Relaxed point defects in AgCdInS3 (Cm)

Each is one defect in a periodic cell, named by the atoms that it adds and removes. Nearby atoms may have rearranged, and its site needn't be the most stable one. Unless it was free, the lattice is the bulk crystal's, which may come from another functional.

P in place of one S atom (Ag8Cd8In8PS23, charge +1), loosely relaxed in r2SCAN+rVV10:
48
Lattice="2.52 8.1515 -5.3012 2.52 -8.1515 -5.3012 -11.1272 0 -5.2624" pbc="T T T"
S -6.666 1.343 -13.753
S -3.037 -1.885 -12.758
In -5.498 -1.918 -12.627
In -4.982 2.239 -11.947
P -6.505 0.282 -11.816
S -6.021 -3.948 -11.147
S -6.025 4.248 -11.004
Ag -8.423 -3.542 -10.907
Ag -8.488 3.774 -10.758
Ag -1.737 -2.007 -10.594
Ag -8.576 -0.16 -10.624
Ag -1.622 2.065 -10.577
S -2.3 -4.044 -9.255
S -2.479 0.045 -9.318
S -2.385 4.077 -9.285
Cd -4.752 -3.901 -8.94
Cd 1.987 -2.134 -8.923
Cd 1.964 1.9 -8.747
Cd -4.796 4.268 -8.732
Cd -4.75 0.164 -8.412
S 1.266 4.015 -7.583
S -5.288 -5.952 -7.548
S 1.252 -4.143 -7.524
S -5.631 -1.972 -7.546
S 1.164 -0.167 -7.538
S -5.648 2.23 -7.467
In -1.245 -0.046 -7.206
In -8.101 2.125 -7.176
In -1.165 4.037 -7.188
In -1.174 -4.093 -7.111
In -8.056 -1.889 -7.121
S -1.791 6.082 -5.858
S -1.661 -6.157 -5.753
S -1.848 -2.052 -5.812
S -8.666 0.12 -5.757
S -1.786 2.002 -5.844
Ag -4.357 -2.033 -5.353
Ag -4.274 2.073 -5.334
Ag 2.489 7.965 -5.258
S 1.901 5.81 -4.138
S -4.881 0.028 -3.998
S 1.872 1.91 -4.019
S 1.814 -2.088 -3.915
Cd -7.335 0.069 -3.557
Cd -0.577 1.979 -3.569
Cd -0.662 -2.027 -3.54
S -1.254 -0.004 -2.155
In -3.699 -0.024 -1.882

P in place of one S atom (Ag8Cd8In8PS23, charge +3), loosely relaxed in r2SCAN+rVV10:
48
Lattice="2.52 8.1515 -5.3012 2.52 -8.1515 -5.3012 -11.1272 0 -5.2624" pbc="T T T"
Ag -5.884 0.014 -15.485
Cd -2.94 0.005 -14.122
S -3.065 -2.053 -12.765
S -3.071 2.065 -12.769
In -5.524 -2.058 -12.397
In -5.528 2.064 -12.393
In 1.549 -0.009 -11.679
S -6.11 -4.084 -11.059
S -6.11 0.002 -11.089
S -6.116 4.089 -11.054
S 0.607 -2.131 -10.928
S 0.609 2.114 -10.931
Ag -1.946 -2.178 -10.499
Ag -1.943 2.164 -10.508
S -2.413 -4.327 -9.305
S -9.193 -2.027 -9.276
S -2.405 -0.006 -9.345
S -9.178 2.021 -9.284
S -2.411 4.316 -9.311
Cd -4.847 0.01 -8.858
Cd -4.856 -4.07 -8.818
Cd -4.854 4.083 -8.818
Cd 1.951 -2.139 -8.704
Cd 1.938 2.137 -8.701
S 1.271 -4.239 -7.481
S -5.545 -2.021 -7.494
S 1.298 -0.003 -7.528
S -5.54 2.034 -7.486
S 1.261 4.234 -7.476
In -1.144 -0.011 -7.281
In -1.172 -4.209 -7.218
In -7.985 -2.109 -7.161
In -7.983 2.107 -7.161
In -1.182 4.19 -7.219
S -1.743 -2.095 -5.993
S -1.741 2.074 -5.99
S -8.644 0 -5.927
Ag -4.242 -1.878 -5.394
Ag -4.23 1.883 -5.393
Ag 2.521 -4.067 -5.323
Ag 2.519 -0.013 -5.336
Ag 2.51 4.068 -5.32
S 1.861 -6.059 -3.956
S 1.873 6.072 -3.964
S -3.746 0.006 -3.787
Cd -0.515 -2.104 -3.734
Cd -0.499 2.095 -3.734
P -1.844 -0.003 -2.907

P in place of one S atom (Ag8Cd8In8PS23, charge +2, atomic moments summing to 0.7 μB), loosely relaxed in r2SCAN+rVV10:
48
Lattice="2.52 8.1515 -5.3012 2.52 -8.1515 -5.3012 -11.1272 0 -5.2624" pbc="T T T"
Ag -5.877 0.005 -15.451
Cd -2.929 0 -14.114
S -3.066 -2.061 -12.762
S -3.066 2.062 -12.762
In -5.529 -2.066 -12.406
In -5.528 2.063 -12.403
In 1.481 -0.003 -11.734
S -6.097 -4.089 -11.056
S -6.101 -0.002 -11.097
S -6.095 4.086 -11.052
S 0.606 -2.139 -10.943
S 0.607 2.133 -10.941
Ag -8.576 -4.027 -10.589
Ag -8.576 4.03 -10.587
Ag -1.933 -2.159 -10.495
Ag -1.934 2.154 -10.495
S -2.421 -4.302 -9.299
S -9.217 -2.012 -9.265
S -2.419 -0.003 -9.331
S -9.211 2.01 -9.271
S -2.418 4.299 -9.301
Cd -4.856 -4.063 -8.808
Cd -4.864 0.002 -8.848
Cd -4.852 4.063 -8.805
Cd 1.959 -2.129 -8.729
Cd 1.959 2.128 -8.726
S 1.275 -4.205 -7.478
S -5.564 -2.022 -7.491
S 1.299 -0.001 -7.549
S -5.562 2.023 -7.486
S 1.274 4.204 -7.476
In -1.142 -0.004 -7.273
In -1.164 -4.185 -7.228
In -8.003 -2.103 -7.174
In -8.003 2.098 -7.176
In -1.165 4.176 -7.229
S -1.722 -2.087 -5.983
S -1.721 2.08 -5.983
S -8.635 -0.002 -5.911
Ag -4.208 -1.919 -5.408
Ag 2.532 -0.007 -5.359
Ag -4.203 1.922 -5.405
S 1.884 -6.043 -3.969
S 1.884 6.048 -3.974
S -3.801 0.003 -3.79
Cd -0.542 -2.073 -3.688
Cd -0.535 2.071 -3.688
P -1.866 0 -2.9

P in place of one S atom (Ag16Cd16In16PS47, charge -1), relaxed in r2SCAN+rVV10:
96
Lattice="5.04 8.1515 -10.6024 -5.04 8.1515 10.6024 11.1272 8.1515 5.2624" pbc="T T T"
S 8.058 10.167 -7.557
In 5.63 10.185 -7.214
S 5.028 8.15 -5.851
S 11.876 14.266 -5.861
S 5.041 12.221 -5.846
S 1.893 6.114 -3.978
S 1.892 10.193 -3.977
S 8.753 12.202 -4.028
Cd 6.284 8.15 -3.591
Cd 6.289 12.218 -3.588
Cd 13.079 14.27 -3.584
S 5.568 6.118 -2.262
S 5.563 10.184 -2.266
S 12.416 12.211 -2.273
S 5.565 14.236 -2.253
S 12.365 16.301 -2.258
In 3.128 6.104 -1.893
In 3.125 10.197 -1.891
In 9.979 12.222 -1.935
In 3.129 14.286 -1.88
In 9.922 16.303 -1.896
S 9.379 10.182 -0.576
S 9.37 14.238 -0.569
S 9.368 18.365 -0.568
S 2.545 4.069 -0.534
S 2.561 8.15 -0.535
S 2.544 12.234 -0.532
S 2.506 16.304 -0.53
Ag 6.871 10.156 -0.087
Ag 13.649 16.307 -0.057
Ag 0.026 4.078 -0.046
Ag 0.048 8.155 -0.013
Ag 0.026 12.233 -0.046
Ag 6.84 14.248 0.015
Ag 6.834 18.357 0.009
P 6.253 16.303 1.097
S -0.577 6.111 1.316
S 6.209 8.154 1.292
S -0.576 10.197 1.316
S 6.22 12.149 1.296
Cd 10.572 10.197 1.72
Cd 10.549 14.303 1.734
Cd 3.901 16.302 1.737
Cd 10.548 18.3 1.735
Cd 3.77 4.04 1.751
Cd 3.757 8.15 1.753
Cd 3.771 12.262 1.753
S 9.849 8.149 3.019
S 9.858 12.234 3.027
S 3.019 14.286 3.047
S 9.859 20.369 3.027
S 3.054 6.101 3.056
S 3.056 10.199 3.058
S 9.875 16.301 3.095
In 7.377 16.302 3.227
In 0.62 6.115 3.421
In 7.416 8.151 3.388
In 0.622 10.189 3.421
In 7.42 12.242 3.397
In 0.59 14.268 3.387
In 7.421 20.362 3.391
S 6.837 10.185 4.744
S 6.872 14.276 4.732
S 6.871 18.33 4.729
S 0.03 8.152 4.78
S 0 12.233 4.755
Ag 4.371 14.283 5.201
Ag 4.369 18.33 5.199
Ag -2.505 4.077 5.289
Ag 4.328 6.114 5.26
Ag -2.49 8.157 5.285
Ag 4.331 10.198 5.261
Ag -2.508 12.234 5.285
S -3.133 6.115 6.621
S 3.691 8.154 6.596
S -3.135 10.195 6.62
S 10.498 10.191 6.556
S 3.714 12.257 6.576
S 3.709 16.305 6.573
S 10.496 22.417 6.557
Cd 8.041 10.181 7.021
Cd 1.25 12.238 7.011
Cd 8.08 14.272 6.983
Cd 8.082 18.331 6.979
Cd 1.236 8.15 7.085
S 0.524 10.219 8.344
S 7.377 12.239 8.333
S 7.378 16.303 8.331
In -1.91 10.169 8.719
In 4.94 12.228 8.669
In 4.935 16.3 8.666
S 4.342 14.268 10.027
Ag 1.836 14.304 10.524
S 1.179 12.304 11.895
Cd 5.535 14.254 12.323
Ag 6.093 16.304 15.825
